Relaxed structures from a DFT study of one Ru atom on free-standing monolayer GaS with one S vacancy in the upper face

They can include metastable forms and reference structures, such as a clean host or a free molecule. Learned potentials proposed many of the starting structures, and made any amorphous part.

A slab (Ga32RuS31), relaxed in r2SCAN+rVV10:
64
Lattice="14.3082 0 0 -7.1541 12.3913 0 0 0 19" pbc="T T F"
S -1.805 3.151 7.026
S -5.329 9.254 7.026
S 7.14 12.385 6.997
S 8.907 3.084 7.148
S -0.001 6.2 7.117
S 7.123 6.174 7.148
S 10.722 6.192 7.108
S -1.787 9.292 7.117
S 1.778 9.289 7.136
S 5.328 9.258 7.055
S 3.526 12.378 7.055
S 3.519 0.002 7.195
S 7.118 0.003 7.178
S 1.76 3.049 7.195
S 5.325 3.076 7.163
S 3.56 6.166 7.178
Ga 12.502 1.054 8.01
Ga 7.163 10.302 8.01
Ga 8.94 1.014 8.209
Ga -0.029 4.133 8.192
Ga 7.113 4.108 8.226
Ga 10.722 4.125 8.168
Ga -1.794 7.227 8.186
Ga 1.771 7.225 8.216
Ga 5.347 7.237 8.209
Ga 8.932 7.225 8.168
Ga -3.59 10.302 8.192
Ga -0.013 10.315 8.216
Ga 3.581 10.33 8.166
Ga 1.69 0.977 8.32
Ga 5.315 1.02 8.255
Ga 3.539 4.095 8.255
Ga 12.591 1.113 10.424
Ga 7.259 10.35 10.424
Ga -0.023 4.137 10.635
Ga 10.717 4.134 10.607
Ga -1.787 7.23 10.628
Ga 8.938 7.216 10.607
Ga -3.584 10.305 10.635
Ga 3.603 10.342 10.61
Ga 5.279 1.012 10.692
Ga 8.961 1.034 10.661
Ga 3.515 4.068 10.692
Ga 7.104 4.103 10.664
Ga 1.783 7.233 10.651
Ga 5.375 7.246 10.661
Ga 0 10.321 10.651
Ga 1.379 0.798 10.794
S 1.691 3.011 11.707
S 8.936 3.1 11.71
S 12.49 3.092 11.671
S -0.008 6.2 11.718
S 3.572 6.196 11.719
S 7.151 6.191 11.71
S 10.722 6.192 11.686
S -1.79 9.286 11.718
S 1.815 9.31 11.704
S 8.922 9.272 11.671
S 5.435 9.423 11.704
S -3.702 12.352 11.707
S -0.003 12.389 11.719
S 3.723 12.388 11.704
S 5.325 3.076 11.77
Ru 6.481 12.004 12.003

A slab (Ga32RuS31), relaxed in r2SCAN+rVV10:
64
Lattice="14.3082 0 0 -7.1541 12.3913 0 0 0 19" pbc="T T F"
Ru -0.004 2.256 6.408
S -0.002 0.163 7.784
S 1.658 3.044 7.95
S 5.363 3.087 7.911
S 8.942 3.087 7.911
S -3.571 6.202 7.936
S -0.002 6.174 7.945
S 3.567 6.202 7.936
S 7.152 6.203 7.903
S -5.356 9.311 7.909
S -1.782 9.283 7.929
S 1.779 9.283 7.929
S 5.352 9.311 7.909
S -3.579 12.385 7.922
S 3.575 12.385 7.922
S -1.662 3.044 7.951
S -0.002 12.386 7.95
Ga 7.152 10.419 8.9
Ga 1.78 0.984 9.041
Ga 5.354 1.027 9.006
Ga 8.951 1.027 9.007
Ga 12.524 0.984 9.042
Ga 3.55 4.109 8.95
Ga 7.152 4.138 8.979
Ga 10.753 4.109 8.951
Ga -1.778 7.228 9.019
Ga 1.775 7.228 9.019
Ga 5.373 7.245 8.987
Ga 8.931 7.245 8.987
Ga -3.563 10.324 9.006
Ga -0.002 10.314 9.016
Ga 3.559 10.324 9.006
Ga -0.002 4.178 9.134
Ga 5.334 1.027 11.446
Ga 8.971 1.027 11.446
Ga 3.536 4.075 11.414
Ga 7.152 4.146 11.419
Ga 10.769 4.075 11.414
Ga 5.39 7.282 11.424
Ga 8.915 7.282 11.424
Ga -3.571 10.329 11.447
Ga 3.567 10.329 11.447
Ga 7.152 10.719 11.385
Ga 1.614 0.834 11.5
Ga 12.69 0.833 11.501
Ga -1.774 7.218 11.461
Ga 1.771 7.218 11.461
Ga -0.002 10.312 11.456
Ga -0.002 4.117 11.558
S 5.436 9.4 12.438
S 8.868 9.4 12.438
S 7.152 0.001 12.5
S 1.766 2.978 12.523
S 12.539 2.978 12.523
S 5.359 3.104 12.488
S 8.946 3.104 12.489
S 3.588 6.182 12.466
S 7.152 6.214 12.5
S 10.717 6.182 12.466
S -1.795 9.283 12.53
S 1.792 9.283 12.53
S -3.604 12.374 12.544
S 3.6 12.373 12.545
S -0.002 6.203 12.592

A slab (Ga32RuS31), relaxed in r2SCAN+rVV10:
64
Lattice="14.3082 0 0 -7.1541 12.3913 0 0 0 19" pbc="T T F"
Ru 5.208 11.266 6.41
S 7.011 12.31 7.781
S -1.784 3.102 7.921
S 1.767 3.102 7.904
S 5.359 3.095 7.902
S 8.952 3.104 7.909
S -3.572 6.199 7.948
S 0.005 6.209 7.927
S 3.568 6.201 7.932
S 7.163 6.201 7.908
S -5.361 9.296 7.92
S -1.776 9.293 7.926
S 1.806 9.305 7.941
S 3.688 12.309 7.949
S -3.585 12.373 7.905
S -0.001 12.383 7.933
S 5.347 9.431 7.95
Ga 1.709 0.988 8.893
Ga 8.972 1.024 8.949
Ga 5.373 7.259 8.949
Ga 5.346 1.033 8.985
Ga 12.567 1.052 9.041
Ga -0.006 4.146 9.004
Ga 3.566 4.116 8.985
Ga 7.147 4.127 8.978
Ga 10.74 4.126 9.005
Ga -1.778 7.236 9.013
Ga 1.783 7.24 9.016
Ga 8.942 7.239 9.004
Ga -3.568 10.315 9.004
Ga 0.006 10.317 9.016
Ga 7.193 10.358 9.037
Ga 3.535 10.303 9.131
Ga 1.452 0.845 11.383
Ga 5.307 1.029 11.422
Ga 9.01 1.027 11.412
Ga -0.008 4.137 11.444
Ga 3.545 4.085 11.422
Ga 7.142 4.124 11.418
Ga 10.751 4.108 11.444
Ga 5.393 7.289 11.411
Ga 8.932 7.257 11.444
Ga -3.58 10.32 11.444
Ga 12.782 0.979 11.498
Ga -1.777 7.238 11.453
Ga 1.789 7.249 11.458
Ga 0.015 10.319 11.459
Ga 7.233 10.575 11.497
Ga 3.585 10.333 11.555
S 3.448 0.012 12.436
S 1.734 2.987 12.438
S 7.16 0.019 12.465
S 10.845 0.042 12.52
S -1.76 3.084 12.54
S 5.35 3.09 12.497
S 8.941 3.092 12.487
S -3.578 6.196 12.497
S 0.01 6.199 12.527
S 3.595 6.193 12.465
S 7.147 6.198 12.487
S -5.366 9.326 12.54
S -1.784 9.305 12.527
S 5.454 9.369 12.52
S 1.779 9.29 12.59

A slab (Ga32RuS31, net moment 2 μB), relaxed in r2SCAN+rVV10:
64
Lattice="14.3082 0 0 -7.1541 12.3913 0 0 0 19" pbc="T T F"
S 14.306 0 7.05
S -1.814 3.144 7.284
S 1.808 3.145 7.283
S -5.341 9.25 7.286
S 5.334 9.25 7.286
S -3.528 12.387 7.284
S 3.524 12.386 7.284
S 7.152 0.005 7.365
S 5.367 3.1 7.356
S 8.935 3.1 7.357
S -0.003 6.188 7.359
S 3.58 6.193 7.366
S 7.152 6.189 7.357
S 10.724 6.193 7.366
S -1.799 9.296 7.36
S 1.793 9.297 7.359
Ga 1.796 1.039 8.224
Ga 12.509 1.037 8.225
Ga 7.151 10.317 8.226
Ga 5.363 1.036 8.427
Ga 8.941 1.035 8.427
Ga -0.003 4.098 8.415
Ga 3.577 4.128 8.428
Ga 7.151 4.13 8.432
Ga 10.726 4.127 8.427
Ga -1.788 7.229 8.426
Ga 1.782 7.23 8.425
Ga 5.367 7.226 8.429
Ga 8.936 7.226 8.428
Ga -3.608 10.342 8.415
Ga -0.003 10.321 8.425
Ga 3.603 10.342 8.416
Ru -0.001 0.002 9.557
Ga 1.68 0.972 10.913
Ga 5.347 1.04 10.868
Ga 8.96 1.04 10.868
Ga 12.628 0.973 10.913
Ga -0.002 4.091 10.857
Ga 3.573 4.113 10.868
Ga 7.153 4.131 10.869
Ga 10.733 4.113 10.868
Ga -1.787 7.232 10.86
Ga 1.784 7.232 10.859
Ga 5.38 7.242 10.869
Ga 8.927 7.241 10.869
Ga -3.616 10.348 10.855
Ga -0.001 10.323 10.858
Ga 3.613 10.349 10.857
Ga 7.155 10.454 10.913
S 3.55 0.013 11.948
S 7.153 0.005 11.921
S 10.757 0.013 11.948
S 1.784 3.071 11.949
S 5.366 3.1 11.946
S 8.94 3.099 11.945
S 12.521 3.071 11.949
S -0.001 6.179 11.919
S 3.58 6.195 11.921
S 7.153 6.195 11.947
S 10.726 6.194 11.922
S -1.806 9.304 11.919
S 1.803 9.304 11.919
S 5.389 9.312 11.948
S 8.918 9.312 11.95

A slab (Ga32RuS31), relaxed in r2SCAN+rVV10:
64
Lattice="14.3082 0 0 -7.1541 12.3913 0 0 0 19" pbc="T T F"
S 7.153 11.805 6.638
Ru -0.001 1.448 7.263
S -1.693 3.245 7.604
S 1.689 3.245 7.603
S 7.152 6.158 7.735
S -0.002 6.323 7.743
S -5.284 9.201 7.722
S 5.281 9.201 7.722
S -1.789 9.331 7.734
S 1.785 9.331 7.734
S 3.545 0.033 7.767
S 7.152 0.01 7.801
S 10.761 0.033 7.767
S 5.35 3.075 7.785
S 8.955 3.075 7.785
S 3.552 6.143 7.777
S 10.753 6.144 7.777
Ga 7.153 10.386 8.471
Ga 1.698 1.011 8.848
Ga 12.607 1.011 8.848
Ga 7.152 4.118 8.843
Ga 10.761 4.076 8.85
Ga -0.002 4.269 8.812
Ga 5.361 7.175 8.822
Ga 8.944 7.174 8.822
Ga -1.803 7.28 8.825
Ga 1.799 7.28 8.825
Ga -3.569 10.345 8.812
Ga -0.002 10.324 8.841
Ga 3.565 10.346 8.812
Ga 5.339 1.01 8.862
Ga 8.966 1.01 8.861
Ga 3.544 4.075 8.85
Ga 7.153 10.661 11.011
Ga 8.908 7.25 11.248
Ga 5.396 7.25 11.248
Ga -3.577 10.347 11.243
Ga 3.574 10.347 11.243
Ga 1.6 0.92 11.29
Ga 12.703 0.921 11.29
Ga 5.319 1.027 11.297
Ga 8.986 1.027 11.297
Ga -0.002 4.138 11.254
Ga 3.533 4.087 11.295
Ga 7.152 4.138 11.285
Ga 10.772 4.088 11.295
Ga -1.795 7.256 11.262
Ga 1.792 7.256 11.262
Ga -0.002 10.325 11.284
S 5.471 9.413 12.171
S 8.834 9.413 12.171
S 7.152 0.005 12.349
S -1.727 3.028 12.343
S 1.724 3.028 12.343
S -0.002 6.208 12.325
S 3.581 6.202 12.313
S 10.724 6.203 12.314
S 5.351 3.1 12.355
S 8.954 3.1 12.355
S 7.152 6.209 12.362
S -1.809 9.309 12.356
S 1.806 9.309 12.356
S -3.672 12.388 12.354
S 3.668 12.388 12.354

A slab (Ga32RuS31, net moment 2 μB), relaxed in r2SCAN+rVV10:
64
Lattice="14.3082 0 0 -7.1541 12.3913 0 0 0 19" pbc="T T F"
S 7.168 12.122 6.731
S 12.387 3.219 6.872
S 7.117 6.136 7.236
S 5.343 9.206 7.17
S 8.99 9.193 7.178
S -1.747 9.278 7.219
S 7.175 -0.001 7.293
S 5.305 3.059 7.264
S 8.899 3.084 7.281
S 3.553 6.157 7.253
S 10.731 6.161 7.29
S 1.82 9.315 7.264
S -3.565 12.308 7.308
S 10.909 0.094 7.449
S 0.006 6.194 7.36
S 1.707 3.051 7.556
Ga 12.961 1.209 8.019
Ga 1.597 0.736 8.067
Ga 7.161 10.254 8.186
Ga -0.302 4.103 8.274
Ga 7.095 4.094 8.343
Ga 10.749 4.057 8.296
Ga 5.349 7.195 8.318
Ga 8.908 7.171 8.299
Ga -1.813 7.254 8.34
Ga -3.565 10.203 8.329
Ga 0.018 10.316 8.341
Ga 3.658 10.325 8.302
Ga 5.358 1.018 8.374
Ga 8.982 1.036 8.36
Ga 3.591 4.139 8.411
Ga 1.834 7.25 8.361
Ru 0.355 2.118 9.643
Ga 8.908 7.16 10.72
Ga 3.701 10.357 10.717
Ga 7.3 10.355 10.707
Ga 5.261 1.016 10.805
Ga 8.945 1.065 10.78
Ga 7.075 4.093 10.782
Ga 10.74 4.101 10.793
Ga 3.538 4.152 10.826
Ga 5.386 7.248 10.766
Ga -1.807 7.279 10.763
Ga 1.86 7.293 10.79
Ga -3.562 10.236 10.77
Ga 0.029 10.341 10.783
Ga 1.134 0.208 10.875
Ga 12.747 1.418 10.905
Ga -0.163 4.151 11.054
S 1.728 3.006 11.647
S 10.968 0.116 11.653
S -3.765 12.326 11.716
S 8.902 3.114 11.844
S 7.131 6.16 11.841
S 10.719 6.192 11.786
S 0.013 6.288 11.822
S 8.97 9.169 11.812
S 1.88 9.381 11.838
S 5.487 9.36 11.794
S 7.146 0.011 11.851
S 5.304 3.066 11.896
S 3.599 6.24 11.892
S -1.749 9.305 11.882
S 12.349 3.276 12.269
